Computed properties of LiPbAlAs2 (Pmmm)

LiPbAlAs2 was modelled from CuPbAlAs2 (Pmmm; itself a randomly generated crystal) by replacing Cu by Li.

We optimised the atoms and lattice with plane-wave LDA in VASP, keeping the symmetry.

Computing times, on virtual CPUs of a shared server
Method | k-points | One run
LDA (VASP) | 11×8×6 | 4.3 min on 1 CPU
SCAN (VASP) | 11×8×6 | 17 min on 2 CPUs
One run is the wall time to compute the 5-atom cell from scratch, at fixed geometry with those k-points, plus any analysis of its bands, orbitals and charges, which differs between methods.

A machine-learned potential finds that this structure, once disturbed, distorts and gains at least 190 meV per atom. The density of states is a broadened average over interpolated bands, and can be 20% or more from the value at the Fermi level itself.

data_LiPbAlAs2
_symmetry_space_group_name_H-M 'Pmmm'
_symmetry_Int_Tables_number 47
_cell_length_a 3.697
_cell_length_b 4.612
_cell_length_c 7.124
_cell_angle_alpha 90
_cell_angle_beta 90
_cell_angle_gamma 90
loop_
_atom_site_label
_atom_site_fract_x
_atom_site_fract_y
_atom_site_fract_z
Al1 0.5 0.5 0
Li1 0.5 0.5 0.5
As1 0 0.5 0.2309
Pb1 0 0 0.5

Method | Formation energy (eV/atom) | Volume per atom (Å³) | Density of states at E_F (states/eV per atom)
LDA | −0.032 | 24.29 | 0.46

It has no band gap in LDA, and the states at the Fermi level are mainly As p. The machine-learned potential PET-OMat-S has no result, as it relaxes the crystal to another structure.

At 0 K, local-orbital PBE+D3(BJ) in the program CP2K finds almost no stiffness against one strain.